Relaxed structures: Pmn21 WTe2(001) on P4/nmm SrHBr(001)

5 cells of WTe2(001) on 6 of SrHBr(001), with [210] along [120]; the film is strained by +0.4% and −3.3% in the plane and +1.9% along its normal. The learned potential PET-MAD placed the film on the substrate, for up to three pairs of terminations. DFT then relaxed up to 6 Å on each side of the interface, with the rest of the substrate held and the rest of the film rigid, and the same atoms of each slab alone.

The interface (36 Br, 36 H, 36 Sr, 40 Te and 20 W atoms), relaxed in r2SCAN+rVV10:
168
Lattice="4.2132 8.4264 0 -8.4264 8.4264 0 0 0 48" pbc="T T F"
Br -2.107 4.216 6.813
Br 2.106 4.216 6.813
Br -6.32 8.429 6.813
Br -2.107 8.429 6.813
Br 2.106 8.429 6.813
Br -2.107 12.642 6.813
Sr 0.001 2.108 8.09
Sr -4.212 6.322 8.09
Sr 0.001 6.322 8.09
Sr -4.212 10.535 8.09
Sr 0.001 10.535 8.09
Sr -4.212 14.748 8.09
H 0.002 0.003 9.427
H -4.211 4.216 9.427
H 0.002 4.216 9.427
H -2.112 6.321 9.426
H 2.101 6.321 9.426
H -4.211 8.429 9.427
H 0.002 8.429 9.427
H -6.325 10.534 9.426
H -2.112 10.534 9.426
H 2.101 10.534 9.426
H -4.211 12.642 9.427
H -2.112 14.748 9.426
Sr -2.113 4.215 10.776
Sr 2.1 4.215 10.776
Sr -6.326 8.429 10.776
Sr -2.113 8.429 10.776
Sr 2.1 8.429 10.776
Sr -2.113 12.642 10.776
Br 0 2.107 11.953
Br -4.213 6.32 11.953
Br 0 6.32 11.953
Br -4.213 10.533 11.953
Br 0 10.533 11.953
Br -4.213 14.746 11.953
Br -2.107 4.213 14.149
Br 2.107 4.213 14.149
Br -6.32 8.426 14.149
Br -2.107 8.426 14.149
Br 2.107 8.426 14.149
Br -2.107 12.64 14.149
Sr 0 2.107 15.311
Sr -4.213 6.32 15.311
Sr 0 6.32 15.311
Sr -4.213 10.533 15.311
Sr 0 10.533 15.311
Sr -4.213 14.746 15.311
H 0 0 16.673
H -2.107 2.107 16.673
H -4.213 4.213 16.673
H 0 4.213 16.673
H -6.32 6.32 16.673
H -2.107 6.32 16.673
H 2.107 6.32 16.673
H -4.213 8.426 16.673
H 0 8.426 16.673
H -6.32 10.533 16.673
H -2.107 10.533 16.673
H -4.213 12.64 16.673
Sr -2.107 4.213 18.034
Sr 2.107 4.213 18.034
Sr -6.32 8.426 18.034
Sr -2.107 8.426 18.034
Sr 2.107 8.426 18.034
Sr -2.107 12.64 18.034
Br 0 2.107 19.196
Br -4.213 6.32 19.196
Br 0 6.32 19.196
Br -4.213 10.533 19.196
Br 0 10.533 19.196
Br -4.213 14.746 19.196
Br -2.107 4.213 21.392
Br 2.107 4.213 21.392
Br -6.32 8.426 21.392
Br -2.107 8.426 21.392
Br 2.107 8.426 21.392
Br -2.107 12.64 21.392
Sr -0.005 2.108 22.547
Sr -4.209 6.32 22.548
Sr -0.003 6.322 22.544
Sr -4.211 10.532 22.549
Sr 0.003 10.532 22.545
Sr -4.215 14.745 22.547
H -4.204 4.211 23.899
H -0.009 4.219 23.895
H -6.315 6.316 23.877
H -2.102 6.319 23.904
H 2.096 6.324 23.892
H -4.205 8.425 23.886
H 0.001 8.427 23.9
H 4.205 8.426 23.887
H -6.327 10.535 23.877
H -2.095 10.528 23.894
H 2.102 10.535 23.901
H -4.213 12.637 23.878
Sr 2.098 4.215 25.22
Sr -6.322 8.426 25.207
Sr -2.099 8.427 25.245
Sr 2.102 8.426 25.24
Sr -2.1 12.637 25.22
Sr -2.104 4.215 25.252
Br -4.232 10.544 26.41
Br -4.191 14.719 26.412
Br 0.019 2.097 26.456
Br -4.241 6.343 26.456
Br 0.005 6.324 26.509
Br 0.003 10.531 26.507
Te -1.819 2.345 29.841
Te -2.634 5.7 29.836
Te 3.229 7.416 29.834
Te -3.479 9.068 29.825
Te -4.333 12.463 29.822
Te 0.755 4.886 30.417
Te -5.988 6.578 30.418
Te -0.088 8.26 30.427
Te -6.828 9.946 30.411
Te -0.933 11.636 30.43
W -2.816 3.886 31.825
W -3.653 7.248 31.811
W 2.236 8.95 31.825
W -4.495 10.626 31.797
W -5.345 14.007 31.807
W -0.286 2.812 32.028
W -1.124 6.175 32.032
W -7.875 7.877 32.023
W -1.971 9.548 32.028
W -2.82 12.931 32.025
Te -4.704 5.181 33.408
Te 1.201 6.865 33.409
Te -5.538 8.552 33.392
Te 0.351 10.236 33.417
Te -6.378 11.921 33.393
Te -0.448 0.991 34.02
Te -1.29 4.355 34.022
Te -2.137 7.725 34.015
Te -2.988 11.099 34.008
Te -3.825 14.476 34.011
Te 1.865 5.239 37.095
Te -4.876 6.924 37.095
Te 1.022 8.61 37.095
Te -5.719 10.295 37.095
Te 0.18 11.98 37.095
Te -0.683 2.71 37.695
Te -1.526 6.08 37.695
Te -2.369 9.451 37.695
Te -3.211 12.822 37.695
Te -4.054 16.192 37.695
W -3.858 5.383 39.09
W 2.04 7.068 39.09
W -4.701 8.754 39.09
W 1.198 10.439 39.09
W -5.544 12.124 39.09
W 0.36 4.772 39.303
W -6.381 6.457 39.303
W -0.483 8.142 39.303
W -7.224 9.828 39.303
W -1.326 11.513 39.303
Te -1.972 4.074 40.703
Te -2.814 7.444 40.703
Te 3.084 9.13 40.703
Te -3.657 10.815 40.703
Te -4.499 14.186 40.703
Te 1.375 3.23 41.297
Te 0.532 6.601 41.297
Te -6.209 8.286 41.297
Te -0.31 9.971 41.297
Te -1.153 13.342 41.297

The strained slab of Pmn21 WTe2(001) alone (40 Te and 20 W atoms), relaxed in r2SCAN+rVV10:
60
Lattice="4.2132 8.4264 0 -8.4264 8.4264 0 0 0 25.6" pbc="T T F"
Te -1.747 2.365 7.073
Te -2.59 5.735 7.073
Te 3.311 7.421 7.074
Te -3.431 9.107 7.075
Te -4.273 12.477 7.073
Te 0.815 4.912 7.67
Te -5.924 6.6 7.672
Te -0.029 8.284 7.67
Te -6.768 9.969 7.673
Te -0.869 11.656 7.67
W -2.753 3.911 9.057
W -3.595 7.281 9.058
W 2.301 8.966 9.057
W -4.439 10.653 9.058
W -5.281 14.02 9.056
W -0.229 2.835 9.271
W -1.071 6.206 9.271
W -7.811 7.892 9.273
W -1.913 9.578 9.273
W -2.753 12.947 9.272
Te 1.259 6.887 10.648
Te -5.48 8.575 10.649
Te 0.418 10.259 10.65
Te -6.325 11.944 10.647
Te -4.636 5.203 10.651
Te -0.391 1.011 11.26
Te -1.234 4.382 11.26
Te -2.075 7.753 11.26
Te -2.918 11.124 11.261
Te -3.762 14.493 11.26
Te 2.013 5.283 14.351
Te -4.728 6.969 14.351
Te 1.17 8.654 14.351
Te -5.571 10.339 14.351
Te 0.328 12.025 14.351
Te -0.535 2.754 14.951
Te -1.378 6.125 14.951
Te -2.221 9.495 14.951
Te -3.063 12.866 14.951
Te -3.906 16.236 14.951
W -3.71 5.428 16.346
W 2.188 7.113 16.346
W -4.553 8.798 16.346
W 1.346 10.483 16.346
W -5.396 12.169 16.346
W 0.508 4.816 16.559
W -6.234 6.501 16.559
W -0.335 8.187 16.559
W -7.076 9.872 16.559
W -1.178 11.557 16.559
Te -1.824 4.118 17.959
Te -2.666 7.489 17.959
Te 3.232 9.174 17.959
Te -3.509 10.859 17.959
Te -4.351 14.23 17.959
Te 1.523 3.274 18.553
Te 0.68 6.645 18.553
Te -6.061 8.33 18.553
Te -0.162 10.015 18.553
Te -1.005 13.386 18.553
